Relaxed crystal structures

YPt3 (Pm-3m), relaxed in BEEF-vdW:
{"group": "Pm-3m", "cell": {"a": 4.152}, "sites": [["Y", "1a", 0, 0, 0], ["Pt", "3c", 0, 0.5, 0.5]]}

YPdPt2 (P4/mmm), relaxed in r2SCAN:
{"group": "P4/mmm", "cell": {"a": 4.066, "c": 4.159}, "sites": [["Y", "1a", 0, 0, 0], ["Pd", "1c", 0.5, 0.5, 0], ["Pt", "2e", 0, 0.5, 0.5]]}

MgPt2Zn (P4/mmm), relaxed in r2SCAN:
{"group": "P4/mmm", "cell": {"a": 2.912, "c": 6.984}, "sites": [["Mg", "1a", 0, 0, 0], ["Zn", "1b", 0, 0, 0.5], ["Pt", "2h", 0.5, 0.5, 0.2619]]}

LiPt2Zn (P4/mmm), relaxed in r2SCAN:
{"group": "P4/mmm", "cell": {"a": 4.223, "c": 2.998}, "sites": [["Li", "1a", 0, 0, 0], ["Zn", "1c", 0.5, 0.5, 0], ["Pt", "2e", 0, 0.5, 0.5]]}

LiPt2Zn (I4/mmm), relaxed in r2SCAN:
{"group": "I4/mmm", "cell": {"a": 4.229, "c": 11.941}, "sites": [["Li", "4e", 0, 0, 0.1232], ["Zn", "4e", 0, 0, 0.3733], ["Pt", "4c", 0, 0.5, 0], ["Pt", "4d", 0, 0.5, 0.25]]}

LiPt2Zn (P-6m2), relaxed in r2SCAN:
{"group": "P-6m2", "cell": {"a": 2.796, "c": 8.383}, "sites": [["Li", "1a", 0, 0, 0], ["Zn", "1b", 0, 0, 0.5], ["Pt", "2h", "1/3", "2/3", 0.2524]]}
